Relaxed structures: Fm-3m NaBr(110) on I4/mmm Tb2O2Te(103)

4 cells of NaBr(110) on 3 of Tb2O2Te(103), with [1-11] along [3-3-1]; the film is strained by +2.7% and −0.2% in the plane and −1.1% along its normal. The learned potential PET-MAD placed the film on the substrate, for up to three pairs of terminations. DFT then relaxed up to 6 Å on each side of the interface, with the rest of the substrate held and the rest of the film rigid, and the same atoms of each slab alone.

The interface (36 Br, 36 Na, 48 O, 48 Tb and 24 Te atoms), relaxed in r2SCAN+rVV10:
192
Lattice="-5.8756 -8.5549 0 5.8756 -8.5549 0 0 0 53.76" pbc="T T F"
O -1.958 -10.513 6.871
O 1.96 -10.513 6.871
O 0.001 -1.958 6.871
Te -0.008 -15.354 7.52
Te -1.966 -6.799 7.52
Te 1.951 -6.799 7.52
Tb -1.96 -12.621 7.64
Tb 1.957 -12.621 7.64
Tb -3.92 -9.733 7.584
Tb -0.003 -9.733 7.584
Tb 3.914 -9.733 7.584
Tb -0.001 -4.066 7.64
O 0 -11.811 8.296
O -1.959 -3.256 8.296
O 1.958 -3.256 8.296
O -1.959 -13.092 9.756
O 1.958 -13.092 9.756
O 0 -4.537 9.756
Tb -3.919 -6.713 10.311
Tb -0.002 -6.713 10.311
Tb 3.916 -6.713 10.311
Te -1.956 -9.506 10.353
Te 1.961 -9.506 10.353
Te 0.002 -0.951 10.353
Tb -0.001 -12.338 10.496
Tb -1.96 -3.783 10.496
Tb 1.957 -3.783 10.496
O 0 -14.468 11.102
O -1.959 -5.913 11.102
O 1.958 -5.913 11.102
O -3.917 -7.263 12.492
O 0 -7.263 12.492
O 3.917 -7.263 12.492
Tb 0 -15.021 13.245
Te -1.958 -12.213 13.204
Te 1.958 -12.213 13.204
Tb -3.917 -9.405 13.162
Tb 0 -9.405 13.162
Tb 3.917 -9.405 13.162
Tb -1.958 -6.466 13.245
Tb 1.958 -6.466 13.245
Te 0 -3.658 13.204
O -1.959 -8.608 13.915
O 1.959 -8.608 13.915
O 0 -0.053 13.915
O -3.917 -9.954 15.339
O 0 -9.954 15.339
O 3.917 -9.954 15.339
Tb 0 -12.096 16.009
Tb -1.958 -3.541 16.009
Tb 1.958 -3.541 16.009
Tb -1.958 -9.157 16.092
Tb 1.958 -9.157 16.092
Te -3.917 -6.349 16.051
Te 0 -6.349 16.051
Te 3.917 -6.349 16.051
Tb 0 -0.602 16.092
O -1.958 -11.299 16.763
O 1.958 -11.299 16.763
O 0 -2.744 16.763
O 0 -12.644 18.186
O -1.959 -4.089 18.186
O 1.959 -4.089 18.186
Tb 0 -14.786 18.857
Tb -1.959 -11.847 18.939
Tb 1.958 -11.847 18.939
Te -3.917 -9.039 18.898
Te 0 -9.039 18.898
Te 3.917 -9.039 18.898
Tb -1.958 -6.231 18.857
Tb 1.958 -6.231 18.857
Tb 0 -3.292 18.939
O -1.958 -13.989 19.61
O 1.958 -13.989 19.61
O 0 -5.434 19.61
O 0 -15.334 21.033
O -1.958 -6.779 21.033
O 1.959 -6.779 21.033
Te 0 -11.729 21.745
Tb -1.959 -8.921 21.704
Tb 1.959 -8.921 21.704
Te -1.959 -3.174 21.745
Te 1.959 -3.174 21.745
Tb 0 -0.366 21.704
Tb -3.917 -5.982 21.786
Tb 0 -5.982 21.786
Tb 3.917 -5.982 21.786
O -3.917 -8.124 22.457
O 0 -8.124 22.457
O 3.917 -8.124 22.457
O 1.96 -9.515 23.838
O -1.958 -9.487 23.873
O 0.007 -0.887 23.893
Tb 1.984 -11.657 24.508
Tb -1.976 -11.631 24.526
Te 1.969 -5.787 24.481
Tb 0.012 -3.022 24.477
Tb 0.017 -8.715 24.643
Te -1.99 -5.885 24.588
Tb -3.9 -8.655 24.66
Tb 3.892 -8.671 24.658
Te -0.004 -14.506 24.766
O 0.021 -10.901 25.245
O -3.901 -10.8 25.272
O 3.9 -10.838 25.251
O -0.012 -3.522 26.637
O -1.949 -12.159 26.747
O 1.988 -12.235 26.755
Tb 0.041 -5.687 27.108
Te 1.945 -8.47 27.22
Tb 0.031 -11.402 27.374
Tb -3.926 -11.304 27.437
Tb 3.923 -11.344 27.414
Te -1.811 -8.601 27.507
Tb 3.83 -5.707 27.508
Tb -3.853 -5.715 27.65
Te -0.041 -0.129 27.725
O 1.853 -4.884 27.97
O -1.78 -4.943 28.163
O -0.03 -13.486 28.3
Br 2.464 -10.852 30.155
Na -0.829 -5.85 30.287
Br -3.399 -10.724 30.4
Na -0.307 -14.448 30.452
Br 2.866 -6.333 30.464
Na -0.564 -10.077 30.569
Br -3.522 -6.354 30.564
Na -0.386 -1.508 30.553
Na 2.567 -8.337 32.414
Br -0.392 -8.094 32.443
Na 2.541 -4.191 32.407
Br -0.429 -3.936 32.382
Na 2.506 -12.618 32.463
Br -0.399 -12.393 32.475
Na -3.361 -8.411 32.507
Br 5.49 -8.24 32.621
Br -3.322 -10.454 34.526
Br 2.538 -10.413 34.488
Br -3.327 -6.135 34.544
Na -0.396 -6.064 34.544
Na -0.4 -14.623 34.554
Na -0.393 -10.354 34.562
Br 2.531 -6.146 34.551
Na -0.389 -1.859 34.566
Br -0.394 -12.538 36.604
Na 2.544 -12.538 36.604
Na -3.331 -8.26 36.604
Br -0.394 -8.26 36.604
Na 2.544 -8.26 36.604
Br 5.482 -8.26 36.604
Br -0.394 -3.983 36.604
Na 2.544 -3.983 36.604
Na -0.394 -14.677 38.663
Br -3.331 -10.399 38.663
Na -0.394 -10.399 38.663
Br 2.544 -10.399 38.663
Br -3.331 -6.122 38.663
Na -0.394 -6.122 38.663
Br 2.544 -6.122 38.663
Na -0.393 -1.844 38.663
Br -0.394 -12.538 40.722
Na 2.544 -12.538 40.722
Na -3.331 -8.26 40.722
Br -0.394 -8.26 40.722
Na 2.544 -8.26 40.722
Br 5.482 -8.26 40.722
Br -0.394 -3.983 40.722
Na 2.544 -3.983 40.722
Na -0.396 -14.675 42.75
Br -3.331 -10.401 42.796
Na -0.396 -10.397 42.75
Br 2.545 -10.401 42.796
Br -3.331 -6.123 42.796
Na -0.396 -6.12 42.75
Br 2.545 -6.123 42.796
Na -0.396 -1.843 42.75
Br -0.39 -12.536 44.807
Br -0.39 -8.258 44.807
Br 5.486 -8.258 44.807
Br -0.39 -3.981 44.807
Na 2.551 -12.536 44.939
Na -3.325 -8.258 44.939
Na 2.55 -8.258 44.939
Na 2.551 -3.981 44.939
Na -0.391 -14.674 46.694
Na -0.391 -10.397 46.694
Na -0.391 -6.119 46.694
Na -0.391 -1.842 46.694
Br -3.327 -10.4 46.929
Br 2.549 -10.4 46.929
Br -3.327 -6.123 46.929
Br 2.549 -6.123 46.929

The strained slab of Fm-3m NaBr(110) alone (36 Br and 36 Na atoms), relaxed in r2SCAN+rVV10:
72
Lattice="-5.8756 -8.5549 0 5.8756 -8.5549 0 0 0 30.24" pbc="T T F"
Br -3.309 -10.407 6.856
Br 2.567 -10.408 6.854
Br -3.308 -6.126 6.856
Br 2.568 -6.126 6.854
Na -0.37 -14.675 7.082
Na -0.375 -10.403 7.085
Na -0.372 -6.121 7.083
Na -0.373 -1.848 7.083
Na 2.568 -12.542 8.838
Na -3.307 -8.261 8.832
Na 2.567 -8.266 8.825
Na 2.568 -3.988 8.837
Br -0.371 -12.54 8.977
Br -0.372 -8.261 8.973
Br 5.504 -8.262 8.973
Br -0.373 -3.985 8.977
Na -0.373 -14.678 11.035
Br -3.308 -10.403 10.991
Na -0.371 -10.4 11.034
Br 2.565 -10.402 10.991
Br -3.309 -6.125 10.992
Na -0.371 -6.124 11.034
Br 2.566 -6.125 10.99
Na -0.371 -1.845 11.036
Br -0.371 -12.541 13.061
Na 2.567 -12.541 13.061
Na -3.308 -8.263 13.061
Br -0.371 -8.263 13.061
Na 2.567 -8.263 13.061
Br 5.505 -8.263 13.061
Br -0.371 -3.986 13.061
Na 2.567 -3.986 13.061
Na -0.371 -14.679 15.12
Br -3.308 -10.402 15.12
Na -0.371 -10.402 15.12
Br 2.567 -10.402 15.12
Br -3.308 -6.125 15.12
Na -0.371 -6.124 15.12
Br 2.567 -6.124 15.12
Na -0.371 -1.847 15.12
Br -0.371 -12.541 17.179
Na 2.567 -12.541 17.179
Na -3.308 -8.263 17.179
Br -0.371 -8.263 17.179
Na 2.567 -8.263 17.179
Br 5.505 -8.263 17.179
Br -0.371 -3.986 17.179
Na 2.567 -3.986 17.179
Na -0.373 -14.678 19.207
Na -0.373 -10.4 19.207
Na -0.373 -6.123 19.207
Na -0.373 -1.845 19.207
Br -3.308 -10.404 19.253
Br 2.568 -10.404 19.253
Br -3.308 -6.126 19.253
Br 2.568 -6.126 19.253
Br -0.367 -12.539 21.265
Br -0.367 -8.261 21.265
Br 5.509 -8.261 21.265
Br -0.367 -3.984 21.265
Na 2.573 -12.538 21.396
Na -3.302 -8.261 21.396
Na 2.573 -8.261 21.396
Na 2.573 -3.983 21.396
Na -0.368 -14.677 23.151
Na -0.368 -10.4 23.151
Na -0.368 -6.122 23.151
Na -0.368 -1.845 23.151
Br -3.304 -10.403 23.386
Br 2.572 -10.403 23.386
Br -3.304 -6.125 23.386
Br 2.572 -6.125 23.386
